Relaxed structures: In0.5Ga0.5As/In0.125Al0.75Ga0.125As0.625Sb0.375 on In0.9375Ga0.0625P(001)

Each layer is strained to the substrate's lattice, and an alloy is one quasirandom cell.

Bulk In0.125Al0.75Ga0.125As0.625Sb0.375, strained in its (001) plane (12 Al, 10 As, 2 Ga, 2 In and 6 Sb atoms), relaxed in r2SCAN+rVV10:
32
Lattice="8.283 0 0 0 8.283 0 0 0 11.8532" pbc="T T T"
Al 0.029 4.26 0.809
Al 0.031 8.153 0.815
Al 4.105 4.175 0.922
In 4.11 8.268 0.91
As 6.241 4.275 2.201
As 2.029 4.178 2.288
As 6.338 8.149 2.282
As 1.935 8.245 2.361
Al 1.956 2.077 3.625
In 6.336 2.087 3.675
Al 2.046 6.203 3.735
Al 6.233 6.197 3.769
As 4.108 6.209 5.121
As 0.14 2.078 5.234
Sb 4.036 2.067 5.211
As 0.029 6.197 5.15
Al 0.115 4.159 6.551
Ga 4.036 8.156 6.649
Ga 0.096 8.259 6.56
Al 4.021 4.28 6.656
As 2.02 4.19 8.094
Sb 6.253 4.185 8.063
As 2.031 8.236 8.098
Sb 6.238 8.242 8.089
Al 2.04 2.078 9.43
Al 1.948 6.206 9.538
Al 6.227 2.086 9.613
Al 6.366 6.198 9.732
Sb 4.087 2.164 11.091
Sb 4.101 6.132 11.051
Sb 0.042 2.061 11.172
As 0.075 6.21 11.155

A superlattice of the two layers (18 Al, 41 As, 14 Ga, 16 In and 7 Sb atoms), relaxed in r2SCAN:
96
Lattice="8.283 0 0 0 8.283 0 0 0 35.4104" pbc="T T T"
Ga 8.281 4.193 0.639
Ga 4.152 4.255 0.65
Ga 4.154 8.158 0.667
In 8.274 8.241 0.653
As 2.073 4.19 1.993
As 6.215 4.24 2.044
As 2.179 8.247 2.102
As 6.108 8.171 2.157
In 2.124 2.113 3.591
In 6.171 2.102 3.594
Ga 6.189 6.167 3.589
In 2.094 6.178 3.672
As 8.156 6.207 5.049
As 0.007 2.062 5.119
As 4.27 6.106 5.141
As 4.148 2.179 5.251
Ga 4.191 4.179 6.669
In 8.245 4.161 6.67
In 8.235 8.25 6.676
In 4.185 8.25 6.669
As 2.183 4.242 8.089
As 6.108 4.139 8.212
As 2.073 8.172 8.202
As 6.205 0.007 8.327
In 2.112 2.099 9.62
Ga 6.167 2.107 9.645
Ga 2.115 6.171 9.608
Ga 6.176 6.181 9.628
As 0.004 6.109 10.928
As 8.178 2.173 11.033
As 4.145 6.206 11.066
As 4.245 2.063 11.169
Ga 8.243 4.177 12.437
Ga 4.173 4.165 12.492
Ga 4.183 8.245 12.509
In 8.248 8.249 12.455
As 2.044 4.127 13.768
As 2.158 0.016 13.886
As 6.231 4.241 13.895
As 6.131 8.172 14.014
In 2.054 2.113 15.444
In 6.221 2.103 15.437
In 2.071 6.174 15.383
Ga 6.207 6.166 15.438
As 4.214 6.088 16.882
As 8.206 6.204 16.907
As 4.143 2.189 17.008
As 8.271 2.069 17.075
Al 4.145 4.178 18.415
Al 8.265 4.194 18.36
In 4.144 8.245 18.377
Al 8.263 8.222 18.351
As 2.043 4.185 19.767
As 6.226 4.263 19.769
As 1.95 8.243 19.828
As 6.319 8.165 19.837
Al 1.973 2.079 21.115
In 6.31 2.088 21.242
Al 2.043 6.206 21.23
Al 6.232 6.201 21.304
As 4.096 6.212 22.647
As 0.157 2.082 22.741
As 0.037 6.203 22.67
Sb 4.012 2.069 22.762
Al 0.12 4.161 24.074
Ga 0.103 8.268 24.081
Al 4.015 4.287 24.193
Ga 4.031 8.152 24.189
As 2.015 4.195 25.632
Sb 6.256 4.188 25.6
As 2.026 8.238 25.634
Sb 6.246 8.245 25.619
Al 2.038 2.079 26.963
Al 1.946 6.212 27.075
Al 6.231 2.086 27.154
Al 6.372 6.205 27.275
Sb 4.082 2.154 28.626
Sb 4.097 6.147 28.59
Sb 0.05 2.06 28.717
As 0.086 6.217 28.703
Al 0.045 4.262 30.204
Al 0.047 8.156 30.229
Al 4.094 4.173 30.292
In 4.09 8.272 30.328
As 6.23 4.281 31.544
As 2.045 4.176 31.702
As 6.342 8.146 31.671
As 1.927 8.257 31.827
In 6.337 2.108 33.022
Al 1.952 2.108 33.1
Al 6.22 6.175 33.132
Al 2.059 6.182 33.18
As 8.269 6.108 34.519
As 4.152 6.209 34.547
Sb 4.095 2.061 34.625
As 0.075 2.179 34.65
